Relaxed structures from a DFT study of a vacancy of Ga next to a vacancy of O in InGaZnO4 (P2/m)

They can include metastable forms and reference structures, such as a clean host or a free molecule. Learned potentials proposed many of the starting structures, and made any amorphous part.

A periodic cell (Ga23In24O95Zn24, net moment 1 μB), relaxed in HSEsol:
166
Lattice="-9.4319 3.2695 -8.5301 -1.9852 -9.8084 8.5301 -7.6937 6.5389 8.5301" pbc="T T T"
O -11.368 4.921 -5.377
O -8.536 3.267 -5.263
In -10.435 0.028 -4.321
In -7.57 1.633 -4.228
In -10.433 3.244 -4.24
O -6.551 -0.002 -3.226
O -12.347 3.32 -3.247
O -9.491 -1.625 -3.144
O -9.435 1.629 -3.112
Zn -12.345 0.002 -1.31
Zn -6.635 -0.006 -1.274
Zn -12.346 3.278 -1.298
Zn -6.638 3.271 -1.291
Zn -12.348 6.539 -1.316
Ga -9.496 -1.626 -1.225
Ga -9.473 1.631 -1.208
Ga -3.754 1.624 -1.19
Ga -9.483 4.897 -1.228
Ga -15.19 8.161 -1.226
O -10.385 -3.269 -1.012
O -10.392 0.002 -1.005
O -10.389 3.267 -1.023
O -7.655 -1.637 -0.899
O -13.357 1.639 -0.917
O -7.631 1.633 -0.893
O -13.349 4.914 -0.907
O -4.62 -0.096 -0.795
O -9.479 -4.915 0.915
O -9.485 -1.627 0.931
O -9.481 1.64 0.914
O -3.763 1.729 0.903
O -15.182 4.893 0.883
O -9.47 4.895 0.915
O -15.182 8.147 0.909
O -6.761 -3.29 1.012
O -12.44 -3.208 1.02
O -12.441 0.02 1.025
O -6.771 0.011 1.026
O -0.962 0.184 0.962
O -12.441 3.271 1.046
O -6.738 3.275 1.02
O -12.437 6.538 1.058
Ga -7.658 -4.932 1.225
Ga -13.357 -1.592 1.222
Ga -7.657 -1.641 1.216
Ga -13.364 1.643 1.197
Ga -13.362 4.905 1.191
Zn -10.458 -6.572 1.317
Zn -4.841 -3.49 1.279
Zn -10.481 -3.271 1.296
Zn -10.488 0.012 1.323
Zn -4.858 0.196 1.281
Ga -7.665 1.657 1.252
Zn -10.483 3.269 1.312
Zn -16.216 6.526 1.34
O -7.631 -4.912 3.148
O -13.358 -1.624 3.15
O -7.63 -1.645 3.131
O -13.383 1.622 3.132
O -13.394 4.903 3.125
O -4.782 -3.254 3.174
O -4.781 -0.034 3.169
O -7.639 1.638 3.168
O -7.642 4.89 3.167
O -13.358 8.191 3.153
O -10.528 -3.268 3.264
O -1.914 -1.605 3.281
O -10.529 0.028 3.296
O -16.227 3.275 3.288
O -10.508 3.254 3.28
O -4.832 3.269 3.279
O -16.191 6.537 3.308
O -10.508 6.525 3.276
In -6.682 -3.267 4.235
In -3.781 -1.636 4.239
In -6.683 -0.012 4.237
In -12.438 3.254 4.162
In -12.428 6.544 4.174
In -6.7 -6.547 4.292
In -9.557 -4.906 4.258
In -3.834 -4.917 4.259
In -12.408 -3.263 4.276
In -15.268 -1.626 4.255
In -9.554 -1.635 4.255
In -12.42 0.007 4.273
In -15.273 1.64 4.281
In -3.847 1.639 4.26
In -6.709 3.263 4.341
In -15.267 4.907 4.308
In -9.54 4.883 4.3
In -9.558 1.639 4.36
O -8.573 -3.274 5.236
O -8.562 -0.036 5.243
O -2.888 -6.561 5.282
O -8.582 -6.532 5.268
O -14.296 -3.254 5.253
O -2.9 -3.313 5.268
O -5.715 -1.646 5.327
O -14.304 0.005 5.261
O -14.271 3.27 5.292
O -8.591 3.266 5.314
O -11.557 4.896 5.28
O -5.773 -8.234 5.427
O -11.47 -4.91 5.371
O -5.747 -4.893 5.351
O -11.47 -1.63 5.374
O -17.181 1.633 5.391
O -5.732 1.59 5.35
O -11.549 1.683 5.395
Ga -11.449 4.892 7.109
Zn -2.911 -6.531 7.242
Zn -8.625 -3.282 7.205
Zn -14.341 -0.01 7.223
Zn -8.619 -0.032 7.226
Zn -14.333 3.268 7.248
Zn -8.642 6.473 7.248
Ga -5.759 -4.893 7.29
Ga -11.47 -1.645 7.305
Ga -5.753 -1.631 7.271
Ga -17.189 1.624 7.316
Ga -11.469 1.613 7.317
Ga -5.761 1.631 7.308
Zn -8.655 3.276 7.426
O -6.626 3.267 7.387
O -6.651 -6.539 7.472
O -12.379 -3.28 7.495
O -6.663 -3.262 7.468
O -18.099 -0.014 7.511
O -12.393 -0.016 7.5
O -6.657 -0.011 7.458
O -9.666 1.563 7.476
O -9.708 4.914 7.45
O -3.893 -8.198 7.644
O -9.637 -4.907 7.606
O -3.934 -4.9 7.612
O -9.642 -1.668 7.6
O -15.338 -1.639 7.624
O -15.346 1.627 7.615
O -12.323 3.349 7.722
O -5.758 -4.872 9.436
O -11.456 -1.666 9.441
O -5.761 -1.621 9.426
O -11.416 1.543 9.436
O -8.583 3.025 9.419
O -8.71 -0.064 9.541
O -8.718 -3.289 9.563
O -14.425 -0.01 9.562
Ga -15.339 -1.644 9.74
Ga -3.929 -8.069 9.796
Ga -9.63 -4.907 9.772
Zn -12.466 -3.291 9.833
Zn -6.766 -3.238 9.828
Ga -9.624 -1.664 9.755
Zn -12.47 -0.061 9.845
Zn -6.765 0.014 9.84
Ga -9.57 1.591 9.776
Zn -6.787 -6.462 9.855
O -9.634 -1.642 11.69
O -9.632 1.599 11.7
O -6.801 -3.255 11.793
O -12.517 -0.026 11.818
In -8.687 -3.272 12.79
In -11.536 -1.655 12.817
In -8.687 -0.003 12.814
O -10.565 -3.273 13.804
O -7.724 -4.877 13.899

A periodic cell (Ga23In24O95Zn24, charge -1), relaxed in HSEsol:
166
Lattice="-9.4319 3.2695 -8.5301 -1.9852 -9.8084 8.5301 -7.6937 6.5389 8.5301" pbc="T T T"
O -11.373 4.933 -5.382
O -8.51 3.263 -5.245
In -10.438 0.022 -4.309
In -10.438 3.241 -4.324
In -7.575 1.634 -4.226
O -12.338 3.318 -3.263
O -6.563 -0.005 -3.232
O -9.489 -1.623 -3.148
O -9.446 1.633 -3.116
Zn -12.347 0.005 -1.306
Zn -6.637 -0.007 -1.281
Zn -12.339 3.28 -1.32
Zn -6.654 3.277 -1.293
Zn -12.339 6.536 -1.329
Ga -9.498 -1.632 -1.228
Ga -9.479 1.634 -1.218
Ga -3.78 1.644 -1.21
Ga -9.487 4.896 -1.242
Ga -15.174 8.162 -1.236
O -10.381 -3.271 -1.018
O -10.391 0.001 -1.006
O -10.39 3.268 -1.01
O -7.657 -1.639 -0.902
O -13.357 1.649 -0.92
O -7.638 1.631 -0.894
O -13.342 4.911 -0.911
O -4.636 -0.097 -0.806
O -9.465 -4.92 0.903
O -9.487 -1.634 0.932
O -0.893 0.231 0.876
O -9.485 1.639 0.918
O -3.734 1.714 0.892
O -15.179 4.898 0.874
O -9.469 4.9 0.921
O -15.183 8.155 0.897
O -6.76 -3.288 1.016
O -12.445 -3.212 1.006
O -12.443 0.02 1.021
O -6.769 0.01 1.026
O -6.744 3.277 1.028
O -12.438 3.27 1.054
O -12.43 6.537 1.068
Ga -7.657 -4.934 1.221
Ga -13.357 -1.605 1.21
Ga -7.659 -1.642 1.214
Ga -13.362 1.643 1.193
Ga -7.666 1.655 1.245
Ga -13.359 4.906 1.183
Zn -10.514 -6.577 1.317
Zn -4.844 -3.494 1.278
Zn -10.493 -3.295 1.28
Zn -10.49 0.005 1.317
Zn -4.846 0.202 1.273
Zn -10.478 3.275 1.321
Zn -16.214 6.542 1.333
O -7.629 -4.91 3.146
O -13.355 -1.62 3.142
O -7.63 -1.647 3.131
O -13.382 1.62 3.128
O -13.4 4.902 3.115
O -13.373 8.189 3.138
O -4.788 -3.261 3.174
O -4.784 -0.045 3.162
O -7.638 1.63 3.161
O -7.645 4.896 3.186
O -10.524 -3.27 3.257
O -1.934 -1.643 3.289
O -10.53 0.028 3.292
O -16.222 3.281 3.272
O -10.499 3.269 3.292
O -4.829 3.257 3.255
O -16.197 6.538 3.302
O -10.497 6.527 3.301
In -6.685 -3.271 4.238
In -15.267 -1.63 4.232
In -9.557 -1.64 4.25
In -3.785 -1.643 4.245
In -6.68 -0.015 4.231
In -3.837 1.637 4.237
In -12.438 3.256 4.152
In -12.437 6.546 4.156
In -6.708 -6.549 4.274
In -9.561 -4.909 4.263
In -3.835 -4.921 4.252
In -12.411 -3.271 4.26
In -12.42 0.004 4.272
In -15.274 1.641 4.275
In -9.556 1.638 4.348
In -6.701 3.259 4.322
In -15.27 4.909 4.297
In -9.536 4.893 4.37
O -14.3 -3.251 5.244
O -8.575 -3.276 5.237
O -8.562 -0.04 5.237
O -8.578 -6.532 5.272
O -2.869 -6.533 5.269
O -2.91 -3.324 5.278
O -5.718 -1.648 5.329
O -14.304 0.002 5.253
O -5.723 1.583 5.341
O -8.574 3.24 5.311
O -14.271 3.273 5.281
O -11.587 4.897 5.274
O -5.839 -8.228 5.4
O -11.48 -4.917 5.361
O -5.752 -4.897 5.352
O -11.471 -1.635 5.368
O -17.16 1.662 5.381
O -11.549 1.681 5.39
Ga -11.462 4.894 7.103
Zn -2.917 -6.52 7.24
Zn -8.631 -3.284 7.211
Zn -14.338 -0.012 7.216
Zn -8.622 -0.037 7.22
Zn -14.33 3.27 7.238
Ga -5.766 -4.891 7.289
Ga -11.469 -1.65 7.302
Ga -5.755 -1.63 7.273
Ga -17.176 1.619 7.32
Ga -11.471 1.611 7.313
Ga -5.757 1.634 7.298
O -18.03 -0.02 7.417
Zn -8.649 3.276 7.416
O -6.615 3.268 7.378
O -9.716 4.889 7.368
Zn -8.654 6.505 7.422
O -3.963 -8.117 7.488
O -6.681 -6.521 7.494
O -12.377 -3.282 7.489
O -6.668 -3.258 7.465
O -12.39 -0.02 7.492
O -6.658 -0.008 7.457
O -9.67 1.554 7.48
O -9.646 -4.905 7.598
O -3.945 -4.882 7.615
O -9.642 -1.668 7.591
O -15.319 -1.647 7.626
O -15.325 1.63 7.608
O -12.329 3.343 7.72
O -5.763 -4.865 9.443
O -11.455 -1.671 9.436
O -5.762 -1.623 9.423
O -11.419 1.538 9.437
O -8.573 3.013 9.4
O -8.714 -0.074 9.545
O -8.724 -3.292 9.556
O -14.416 -0.01 9.566
Ga -15.344 -1.642 9.731
Ga -3.867 -8.144 9.757
Zn -6.769 -6.483 9.828
Ga -9.635 -4.907 9.799
Zn -6.773 -3.238 9.838
Ga -9.629 -1.67 9.782
Zn -6.765 0.02 9.827
Ga -9.569 1.589 9.767
Zn -12.459 -3.291 9.863
Zn -12.465 -0.07 9.859
O -9.64 -1.653 11.706
O -9.629 1.603 11.688
O -6.817 -3.251 11.799
O -12.51 -0.041 11.828
In -8.686 -0.003 12.796
In -8.692 -3.271 12.853
In -11.541 -1.661 12.897
O -7.699 -4.908 13.88
O -10.559 -3.272 13.855
